Relaxed surfaces of ScF2Cl (Cmcm)

Miller indices refer to the conventional cell with roughly a = 4.0 Å, b = 10.8 Å, c = 6.8 Å. A slab's termination, or an adsorbate's site, needn't be the most stable one. Unless it was free, the lattice is the bulk crystal's, which may come from another functional.

A (010) slab (6 Cl, 12 F and 6 Sc atoms), relaxed in r2SCAN+rVV10:
24
Lattice="4.0088 0 0 0 6.7456 0 0 0 29.6083" pbc="T T F"
Cl 0 1.686 7.427
F 0 5.059 8.177
Sc 0 0.001 9.284
Sc 0 3.372 9.284
F 2.004 3.376 9.287
F 2.004 6.742 9.287
F 0 1.686 10.381
Cl 0 5.059 11.148
Cl 2.004 1.686 12.939
F 2.004 5.059 13.709
F 0 0 14.804
Sc 2.004 0 14.804
F 0 3.373 14.804
Sc 2.004 3.373 14.804
F 2.004 1.686 15.899
Cl 2.004 5.059 16.669
Cl 0 1.686 18.461
F 0 5.059 19.227
F 2.004 0.003 20.321
Sc 0 3.374 20.324
F 2.004 3.369 20.321
Sc 0 6.744 20.324
F 0 1.686 21.431
Cl 0 5.059 22.182

A (010) slab (8 Cl, 16 F and 8 Sc atoms), relaxed in r2SCAN+rVV10 with the first 12 atoms held:
32
Lattice="4.0088 0 0 0 6.7456 0 0 0 35.1074" pbc="T T F"
F 0 0 14.804
Sc 2.004 0 14.804
F 0 3.373 14.804
Sc 2.004 3.373 14.804
F 2.004 1.686 15.892
Cl 2.004 5.059 16.659
Cl 0 1.686 18.448
F 0 5.059 19.216
Sc 0 0 20.303
F 2.004 0 20.303
Sc 0 3.373 20.303
F 2.004 3.373 20.303
Cl 0 1.686 7.427
F 0 5.059 8.177
Sc 0 0.001 9.284
Sc 0 3.372 9.284
F 2.004 3.376 9.287
F 2.004 6.742 9.287
F 0 1.686 10.381
Cl 0 5.059 11.148
Cl 2.004 1.686 12.939
F 2.004 5.059 13.709
F 0 1.686 21.398
Cl 0 5.059 22.168
Cl 2.004 1.686 23.96
F 2.004 5.059 24.726
F 0 0.003 25.82
F 0 3.369 25.82
Sc 2.004 3.374 25.823
Sc 2.004 6.744 25.823
F 2.004 1.686 26.93
Cl 2.004 5.059 27.681
